Relaxed structures from a DFT study of the gas-phase abstraction RhCl3 + CH3 → RhCl2 + CH3Cl

They can include metastable forms and fragments. Learned potentials proposed many of the starting structures.

A free molecule (2 Cl and 1 Rh atoms, quartet), relaxed in ωB97X-D3(BJ):
3
pbc="F F F"
Rh 0.002 -0.004 0.008
Cl 0.305 1.959 0.962
Cl -0.307 -1.955 -0.97

A free molecule (2 Cl and 1 Rh atoms, doublet), relaxed in ωB97X-D3(BJ):
3
pbc="F F F"
Rh -0.004 0.001 0.001
Cl 0.482 1.831 1.094
Cl -0.478 -1.831 -1.095

The reactants' complex (1 C, 3 Cl, 3 H and 1 Rh atoms, doublet), relaxed in ωB97X-D3(BJ):
8
pbc="F F F"
Rh 0.703 0.035 -0.751
Cl 1.948 1.662 0.067
Cl 0.591 -2.078 -1.378
Cl -0.718 1.045 -2.023
C -0.5 -0.139 0.83
H -1.364 -0.742 0.528
H -0.782 0.871 1.149
H 0.122 -0.653 1.579

An intermediate (1 C, 3 Cl, 3 H and 1 Rh atoms, doublet), relaxed in ωB97X-D3(BJ):
8
pbc="F F F"
Rh 1.682 1.052 0.173
Cl 1.835 -0.409 -1.524
Cl 1.792 2.594 1.784
Cl -0.453 0.537 0.845
C -1.12 -0.766 -0.182
H -2.13 -0.954 0.201
H -1.132 -0.41 -1.216
H -0.474 -1.643 -0.081
